Relaxed structures: amorphous Hf52Sc24Si17Al7 oxynitride with 50% N

A learned potential made each cell by melting and quenching, and DFT then relaxed it at 0 K.

A cell of the glass, with its volume free (Al3Hf22N31O31Sc10Si7), relaxed in r2SCAN+rVV10:
104
Lattice="10.8549 0 0 0 10.8549 0 0 0 10.8549" pbc="T T T"
O 9.097 3.274 0.003
O 4.98 1.277 0.218
Hf 7.925 9.711 0.227
Sc 10.394 1.651 0.307
O 3.985 3.799 0.41
O 8.438 0.832 0.649
Hf 3.734 7.124 0.84
O 2.955 10.787 0.833
Hf 1.637 4.712 0.936
O 8.323 5.8 0.86
O 5.487 6.203 0.852
Sc 3.172 2.009 1.078
O 0.326 10.732 1.099
Sc 9.954 7.078 1.342
O 6.346 10.372 1.303
Hf 6.83 1.493 1.576
Sc 5.668 4.395 1.557
N 8.772 8.715 1.642
O 10.815 5.27 1.811
O 4.431 8.766 1.811
Hf 9.064 4.169 1.9
N 2.698 6.035 2.096
O 10.507 2.664 2.181
O 2.399 3.446 2.401
N 7.27 3.335 2.511
O 4.461 1.257 2.689
Si 0.581 10.517 2.743
N 1.575 9.024 2.842
Hf 3.344 10.13 2.798
O 5.016 4.325 3.422
Al 9.183 9.017 3.372
O 7.312 0.706 3.526
N 1.725 0.764 3.492
N 10.27 7.503 3.637
Hf 1.024 2.679 3.707
Hf 3.312 5.26 3.83
N 10.112 10.532 3.775
N 7.248 6.377 3.949
Si 0.942 8.027 4.142
O 9.442 4.49 4.219
O 4.442 6.999 4.181
Hf 6.168 8.058 4.246
Hf 5.475 0.839 4.293
Sc 6.846 4.344 4.425
N 4.631 9.863 4.559
O 1.817 6.672 4.711
O 8.053 8.959 4.758
Hf 9.035 6.43 4.903
Hf 8.715 0.716 5.135
N 10.482 2.028 5.142
N 2.278 3.872 5.135
N 7.973 2.715 5.616
Si 9.561 3.403 5.581
Sc 3.336 8.042 5.552
N 1.295 8.983 5.572
Hf 0.791 0.189 5.65
N 4.855 1.446 6.08
O 5.52 4.353 6.118
O 7.838 5.465 6.394
N 6.085 8.177 6.353
Sc 1.467 5.334 6.484
N 7.181 0.02 6.648
Hf 3.285 2.715 6.641
O 3.759 6.409 6.682
N 9.736 7.479 6.726
N 9.894 10.555 6.663
O 2.02 1.254 6.797
N 10.355 4.36 6.79
Sc 6.367 2.697 6.945
Hf 5.12 10.253 6.874
Hf 8.13 8.801 7.017
Hf 5.954 6.17 7.058
Al 0.45 8.463 7.221
O 3.592 9.053 7.338
O 2.276 4.075 7.963
Hf 9.246 5.755 7.983
N 1.394 7.027 7.985
Si 7.328 0.328 8.361
N 4.622 2.857 8.376
O 7.653 7.199 8.373
Si 10.152 10.814 8.392
Hf 3.378 7.4 8.527
N 0.577 9.706 8.665
N 7.382 1.989 8.779
Sc 0.466 3.301 8.754
N 5.087 6.074 8.95
N 8.548 10.104 8.926
N 5.675 10.812 8.895
O 7.738 4.678 9.03
N 10.422 1.482 9.088
Hf 3.864 4.445 9.372
Al 5.563 1.85 9.525
N 10.668 5.211 9.454
Si 0.911 6.491 9.579
Si 7.839 3.267 9.821
N 2.484 5.915 10.164
Sc 6.853 6.572 10.225
N 3.29 8.655 10.184
O 6.36 8.525 10.441
Hf 1.363 9.466 10.533
O 1.462 2.832 10.743
N 0.455 7.678 10.744
O 6.503 3.15 10.801
Hf 4.838 9.986 10.777

A cell of the glass, with its volume free (Al3Hf22N31O31Sc10Si7), relaxed in r2SCAN+rVV10:
104
Lattice="10.8508 0 0 0 10.8508 0 0 0 10.8508" pbc="T T T"
Si 3.062 1.783 0.081
N 9.529 10.279 0.184
Sc 8.706 3.007 0.263
O 1.149 9.584 0.292
Sc 0.257 0.764 0.463
N 7.253 4.53 0.839
O 4.425 1.3 0.989
N 1.812 2.007 1.154
Hf 8.998 6.132 1.205
Hf 4.13 7.392 1.18
O 10.02 4.388 1.347
O 3.441 9.355 1.324
N 5.892 8.749 1.401
N 3.284 5.229 1.539
O 9.468 1.704 1.701
Hf 1.213 5.435 1.778
Hf 8.333 10.755 1.823
O 10.544 6.851 2.33
Hf 4.9 10.495 2.349
O 8.443 8.798 2.393
O 2.378 7.224 2.64
O 6.588 0.712 2.752
O 7.895 6.294 2.825
Hf 2.031 9.284 2.849
Hf 2.929 2.421 2.853
N 5.185 6.481 2.909
Hf 6.479 4.714 3.008
Sc 10.006 3.271 3.144
Hf 6.602 7.955 3.124
N 3.111 0.281 3.297
N 1.497 4.067 3.335
N 0.108 9.791 3.259
N 7.911 3.27 3.597
Hf 3.529 5.632 3.642
N 4.533 3.749 3.684
Hf 9.802 8.15 3.873
O 8.697 0.239 3.982
O 5.239 9.223 3.998
Hf 7.369 1.577 4.57
O 10.837 2.176 4.653
Hf 10.523 0.142 4.833
O 9.834 4.732 4.76
O 2.558 9.024 4.832
O 7.725 8.006 4.868
O 0.399 7.279 5.04
N 2.806 2.191 5.099
Al 1.32 3.32 5.08
N 6.74 5.307 5.099
Al 2.853 0.237 5.154
Si 4.346 2.983 5.249
Al 8.2 4.233 5.22
N 5.549 1.825 5.406
O 3.516 6.295 5.642
O 9.83 9.305 5.741
Sc 4.321 8.497 5.753
Si 7.074 6.718 5.944
N 1.302 10.838 6.139
Hf 10.607 5.851 6.244
O 4.222 10.559 6.241
N 1.482 4.606 6.373
O 6.981 10.748 6.435
N 8.157 2.901 6.465
Si 5.53 0.623 6.601
Sc 1.237 8.689 6.569
N 8.609 6.671 6.724
N 4.238 3.815 6.763
Si 3.066 5.129 6.782
Sc 8.088 9.033 6.794
N 5.94 7.633 6.85
O 9.865 0.756 7.441
Si 0.65 0.437 7.633
O 3.071 8.485 7.635
Sc 6.504 3.357 7.68
O 0.309 7.275 7.774
O 1.21 1.959 7.995
Hf 9.584 2.793 7.997
N 5.275 1.469 8.056
Hf 3.251 2.346 8.132
N 10.07 4.776 8.257
N 3.043 5.657 8.383
Sc 4.527 7.268 8.495
N 0.803 9.887 8.575
Hf 8.685 6.286 8.678
N 7.014 5.077 8.822
N 8.481 8.976 8.874
Sc 0.919 5.803 8.985
O 7.89 2.448 9.134
Sc 8.588 0.305 9.399
N 4.988 9.346 9.497
N 3.039 0.61 9.679
Hf 2.655 9.398 9.654
Hf 5.194 0.512 9.866
N 3.711 3.057 9.947
Hf 10.424 8.845 9.918
O 10.084 1.906 9.951
O 10.18 6.822 10.308
O 2.802 7.455 10.348
Hf 3.403 5.011 10.375
Si 6.604 5.494 10.419
N 5.125 6.315 10.448
Hf 6.75 8.847 10.377
O 7.657 6.885 10.623
O 1.361 4.934 10.679
N 7.006 0.067 10.802

A cell of the glass, with its volume free (Al3Hf22N31O31Sc10Si7), relaxed in r2SCAN+rVV10:
104
Lattice="10.8476 0 0 0 10.8476 0 0 0 10.8476" pbc="T T T"
O 1.221 2.558 0.204
N 6.258 2.089 0.273
Sc 3.919 9.241 0.446
O 9.44 1.749 0.653
O 9.511 4.452 0.682
N 3.616 4.471 0.849
N 7.204 7.908 0.807
N 6.574 4.822 0.93
Hf 1.012 8.049 0.95
O 3.271 1.243 1.033
Hf 7.949 3.051 1.131
N 5.471 10.502 1.055
Hf 8.151 6.213 1.248
O 0.911 0.325 1.31
Si 0.001 5.301 1.285
O 4.486 7.531 1.316
Sc 9.67 10.61 1.393
Si 1.756 1.734 1.518
Al 4.994 1.364 1.555
Si 2.591 4.98 2.085
N 10.235 6.669 2.087
O 2.217 6.631 2.171
O 2.613 9.135 2.176
Hf 6.458 9.197 2.296
N 0.942 4.45 2.427
O 0.112 9.093 2.545
Hf 5.286 4.419 2.68
O 8.444 9.538 2.654
Al 3.508 7.764 2.959
N 5.042 2.432 3.072
N 8.158 3.126 3.135
N 1.65 1.94 3.171
O 10.029 0.776 3.329
Hf 1.488 10.521 3.293
N 7.888 6.581 3.435
Hf 9.399 8.007 3.527
Sc 10.569 2.838 3.597
N 3.425 4.912 3.61
N 5.123 8.369 3.739
O 6.438 10.837 3.724
O 3.332 0.15 4.011
Hf 0.962 5.967 4.086
Sc 6.563 1.873 4.375
Sc 3.325 2.133 4.427
Hf 8.086 4.711 4.463
N 6.01 4.976 4.52
O 2.377 7.5 4.464
O 10.178 4.678 4.733
Sc 6.216 7.134 4.951
Hf 4.92 10.148 4.993
O 10.603 7.317 5.135
Hf 9.855 0.432 5.233
O 0.722 10.281 5.226
Si 3.473 5.012 5.345
O 8.404 8.599 5.318
N 10.447 2.22 5.661
N 1.804 4.969 5.687
N 5.391 1.142 6.022
O 7.442 3.208 5.99
O 4.211 3.657 5.988
O 8.108 0.139 6.306
O 2.363 1.901 6.337
N 4.298 6.203 6.302
N 3.32 9.517 6.295
O 7.648 6.003 6.366
Hf 2.35 7.877 6.494
N 6.047 9.004 6.453
Si 7.662 9.398 6.602
Hf 0.373 3.879 6.67
Hf 6.024 4.638 6.803
Hf 9.272 7.148 6.76
Sc 1.835 0.038 6.989
O 10.283 5.585 7.428
Hf 7.172 1.666 7.517
Hf 4.082 2.082 7.493
O 0.921 8.745 7.785
N 8.539 8.716 7.867
Hf 4.75 9.53 8.041
Si 3.994 6.194 8.053
N 5.895 3.08 8.188
O 3.569 7.763 8.195
N 3.494 0.28 8.343
O 2.6 5.431 8.395
O 6.34 0.161 8.727
O 8.689 2.087 8.702
N 0.415 3.518 8.758
N 0.655 0.316 8.912
N 5.33 5.587 8.87
Si 0.761 9.455 9.333
N 3.494 2.794 9.396
Sc 10.079 5.337 9.443
Hf 10.388 1.889 9.647
O 5.288 8.663 9.789
Sc 2.51 0.877 9.926
Hf 2.096 4.227 9.917
N 8.529 6.466 9.901
Hf 8.459 8.509 9.932
Hf 5.23 3.703 10.088
N 2.131 9.228 10.332
Al 6.581 0.314 10.511
N 10.41 8.883 10.458
Sc 5.674 6.874 10.642
N 0.837 5.846 10.757
O 8.136 10.406 10.827

A cell of the glass, with its volume free (Al3Hf20N29O30Sc10Si7), relaxed in r2SCAN+rVV10:
99
Lattice="10.7048 0 0 0 10.7048 0 0 0 10.7048" pbc="T T T"
N 4.223 6.411 0.093
Si 4.84 2.498 0.227
Hf 10.697 3.955 0.226
N 2.785 10.242 0.201
O 5.043 8.932 0.445
Hf 7.861 2.742 0.494
Sc 9.08 6.719 0.586
Hf 9.42 10.527 0.637
Hf 5.898 5.028 0.695
Hf 2.667 5.147 0.83
N 0.238 5.845 0.849
Si 1.823 0.784 0.936
Hf 3.027 8.163 0.874
N 5.692 1.32 1.123
N 4.138 3.765 1.183
N 8.885 8.732 1.278
O 0.408 0.197 1.669
O 9.604 3.091 1.75
Sc 4.365 10.577 1.861
O 8.334 1.032 2.03
O 1.558 4.011 2.101
N 2.527 6.664 2.228
N 6.759 3.879 2.267
N 2.696 1.021 2.417
O 3.36 9.008 2.775
Sc 3.158 2.929 2.934
Hf 0.576 5.912 2.872
N 9.168 6.423 2.994
Hf 6.581 1.701 3.062
Hf 9.303 8.414 3.226
Sc 8.565 4.474 3.302
Hf 9.801 1.8 3.483
O 0.611 8.181 3.501
O 5.569 10.61 3.581
Sc 1.818 10.057 3.752
Al 5.824 4.302 3.918
Hf 3.44 7.096 4.024
O 4.394 5.276 4.139
N 10.432 3.863 4.161
O 7.676 9.148 4.18
N 5.072 2.592 4.265
N 8.109 2.233 4.359
O 10.296 10.673 4.433
Si 6.149 9.399 4.539
O 5.319 7.984 4.552
O 2.394 3.314 4.698
N 1.662 5.84 4.814
N 7.262 4.883 4.894
Si 1.07 4.188 5.112
O 2.563 8.526 5.187
O 2.63 0.426 5.296
O 9.606 8.029 5.502
Hf 4.533 1.2 5.709
Sc 8.242 6.463 5.786
Hf 0.938 7.608 5.795
Sc 3.492 4.509 6.026
Al 9.728 9.819 5.969
N 5.819 9.995 6.097
Hf 7.767 3.305 6.211
O 3.934 6.513 6.572
N 1.211 3.992 6.821
N 6.362 1.756 6.934
O 3.698 2.531 6.917
O 9.518 2.467 6.9
Hf 5.304 7.988 6.882
Al 1.955 10.657 6.904
N 0.577 9.436 6.954
N 9.167 5.026 7.058
Si 6.863 0.156 7.207
N 8.495 10.403 7.179
N 7.135 7.322 7.344
Si 10.34 3.847 7.414
O 6.677 4.392 7.646
O 1.412 6.901 7.611
O 3.528 10.392 7.653
O 1.271 1.233 7.906
Sc 5.325 3.083 8.238
O 3.789 4.531 8.157
Sc 9.96 0.964 8.401
Hf 2.214 2.887 8.598
Hf 3.087 6.387 8.609
Hf 7.936 5.651 8.72
Sc 8.122 8.832 8.731
O 6.357 10.246 8.717
N 4.53 8.019 8.776
O 10.66 3.285 8.939
Hf 0.377 8.289 8.891
N 9.397 7.226 9.113
Hf 4.323 10.471 9.406
N 10.013 9.906 9.514
N 4.008 1.866 9.562
O 1.925 4.658 9.742
O 8.746 1.429 10.037
O 1.879 7.56 10.051
N 6.113 3.46 10.184
Si 5.368 7.566 10.199
N 6.838 6.756 10.362
N 8.64 4.571 10.465
O 1.372 2.061 10.699

A cell of the glass, with its volume free (Al3Hf21N30O29Sc9Si7), relaxed in r2SCAN+rVV10:
99
Lattice="10.6887 0 0 0 10.6887 0 0 0 10.6887" pbc="T T T"
O 7.499 2.08 0.096
N 10.174 1.585 0.245
O 8.318 9.702 0.208
O 2.592 0.404 0.577
Si 8.91 2.778 0.698
N 0.584 7.478 0.713
O 6.805 7.587 0.721
N 3.714 8.256 0.817
Si 2.663 2.025 1.048
Sc 8.543 6.301 0.967
Hf 5.465 6.041 1.154
Sc 5.81 1.623 1.263
N 5.537 10.277 1.378
O 1.765 5.053 1.496
N 4.09 2.592 1.743
Si 0.71 6.258 1.885
Hf 1.795 8.832 1.875
Hf 7.466 9.325 1.983
O 1.42 2.213 2.115
Si 4.588 9.048 2.125
Hf 10.392 1.1 2.288
N 9.104 2.731 2.43
N 7.082 5.326 2.395
O 8.754 7.881 2.436
N 10.089 5.489 2.68
O 8.501 0.134 2.946
O 0.462 9.992 2.906
N 4.559 5.671 2.952
O 3.333 9.364 3.133
N 1.335 7.23 3.189
N 5.796 8.381 3.214
O 6.268 2.214 3.303
Hf 4.506 3.496 3.513
Sc 0.785 3.637 3.527
Hf 8.511 4.469 3.491
Hf 2.89 6.18 3.99
Sc 9.8 7.352 3.955
N 2.618 4.181 4.193
Hf 6.195 6.341 4.18
Hf 7.647 1.34 4.456
N 0.569 1.794 4.655
Si 5.474 8.997 4.841
O 3.943 2.036 4.863
N 8.232 6.133 4.916
O 6.859 9.925 4.974
Sc 0.204 10.354 4.995
N 8.384 3.151 5.196
N 5.464 4.75 5.377
O 9.453 8.606 5.54
N 4.926 7.533 5.565
O 0.537 4.115 5.704
O 4.482 10.029 5.706
O 9.213 0.623 5.853
Hf 2.262 2.705 5.894
O 2.537 6.616 5.927
Al 4.737 1.056 6.077
N 1.596 9.752 6.266
Hf 6.848 3.736 6.41
N 6.458 1.577 6.469
Hf 10.007 2.541 6.475
Sc 8.066 9.824 6.592
Hf 3.148 8.638 6.725
Hf 4.251 5.748 6.812
Hf 8.738 6.796 6.811
O 3.491 1.484 7.277
N 3.029 4.172 7.271
Sc 1.21 5.35 7.311
O 10.68 6.939 7.343
O 7.449 8.113 7.407
N 0.938 2.06 7.759
N 7.678 5.147 7.785
O 10.099 4.259 7.917
Sc 1.488 0.056 8.026
O 2.984 7.186 8.231
N 5.728 3.556 8.343
O 8.851 1.945 8.371
O 5.36 6.277 8.439
O 3.153 9.762 8.503
O 7.536 10.393 8.565
Hf 6.762 1.645 8.685
Hf 3.787 2.838 8.744
Si 6.346 5.043 8.871
N 10.687 9.618 9.002
Al 9.003 5.078 9.095
Hf 0.185 7.543 9.374
O 5.28 8.605 9.393
Hf 0.341 3.193 9.468
N 1.162 5.285 9.475
Sc 7.276 8.415 9.477
Hf 9.315 0.207 9.628
N 8.962 6.906 9.553
Al 4.093 7.216 9.611
N 5.014 1.292 9.736
Hf 4.22 10.151 10.209
N 2.354 3.086 10.362
O 6.769 5.172 10.417
N 3.931 5.535 10.503
N 9.37 4.189 10.62
Si 2.38 4.881 10.611

A cell of the glass, with its volume free (Al2Hf21N30O29Sc10Si7), relaxed in r2SCAN+rVV10:
99
Lattice="10.7038 0 0 0 10.7038 0 0 0 10.7038" pbc="T T T"
Hf 5.655 8.098 -0.001
N 3.774 1.097 0.119
N 3.111 3.696 0.348
O 8.263 4.045 0.456
O 1.418 10.392 0.529
O 9.147 0.376 0.61
O 3.862 9.15 0.629
N 6.479 1.537 0.728
Hf 10.245 3.927 0.714
Si 2.273 8.939 0.725
O 4.417 6.614 0.901
N 9.737 8.012 0.869
O 6.91 6.566 0.964
Al 0.607 7.087 1.066
Hf 5.063 0.086 1.337
O 5.727 4.017 1.411
N 0.887 2.501 1.501
N 0.642 5.372 1.631
Hf 10.282 9.986 1.753
O 6.276 9.134 1.94
Hf 7.364 2.961 2.103
Hf 2.374 4.061 2.21
N 1.518 8.472 2.219
Sc 8.065 7.746 2.292
Hf 5.453 5.723 2.378
N 9.374 3.258 2.67
Si 0.055 2.316 2.963
O 3.456 5.631 3.064
N 4.203 10.566 3.221
N 10.68 0.688 3.4
O 3.485 2.765 3.439
N 9.167 9.224 3.404
N 6.951 1.539 3.63
O 6.381 7.074 3.628
O 8.974 6.541 3.666
Hf 2.324 7.249 3.707
Sc 2.085 10.454 3.749
N 0.935 3.472 3.891
N 6.883 4.264 3.886
Sc 5.613 9.018 3.865
Hf 10.108 4.926 4.118
Sc 4.724 1.476 4.296
Hf 8.674 0.343 4.473
O 3.908 8.162 4.451
N 0.825 6.369 4.766
Si 7.016 2.82 4.86
O 1.531 8.932 4.94
Hf 10.116 8.157 4.952
Sc 7.335 5.928 5.085
O 7.021 9.95 5.129
Hf 2.257 2.904 5.213
N 2.559 0.86 5.442
O 3.363 4.401 5.813
N 8.205 1.988 5.889
N 5.642 2.624 5.912
N 9.141 4.701 5.923
N 10.04 10.07 6.128
N 8.478 7.545 6.214
Sc 3.521 9.235 6.241
O 5.648 8.191 6.451
Sc 2.004 5.758 6.626
Al 7.261 8.891 6.559
O 5.724 5.633 6.712
N 0.777 2.94 6.833
Hf 1.12 0.56 6.931
O 3.395 7.187 7.021
O 4.853 10.598 6.978
Hf 6.488 1.146 7.198
Hf 9.274 2.927 7.38
Hf 4.714 3.905 7.404
Si 5.034 6.995 7.371
Hf 9.308 6.134 7.49
N 0.524 6.594 7.697
Si 9.375 10.19 7.729
N 2.275 9.819 7.848
N 7.686 10.158 7.828
O 10.065 0.978 8.11
Si 1.574 3.294 8.312
N 2.763 4.48 8.287
O 4.974 2.019 8.476
O 8.596 4.453 8.493
O 2.179 1.7 8.588
Hf 1.155 8.258 8.606
O 7.67 1.933 8.677
Sc 3.975 0.233 8.837
N 9.993 9.079 8.917
N 5.185 7.162 9.017
N 5.394 4.477 9.311
O 8.558 6.793 9.346
O 0.511 3.338 9.604
Sc 7.245 5.238 9.923
Sc 3.688 5.609 9.938
O 5.624 10.17 9.924
Si 9.02 8.206 10.035
Hf 7.557 0.385 10.064
N 1.811 7.63 10.411
O 7.625 8.952 10.378
Hf 4.974 2.849 10.533
Hf 1.945 1.788 10.672
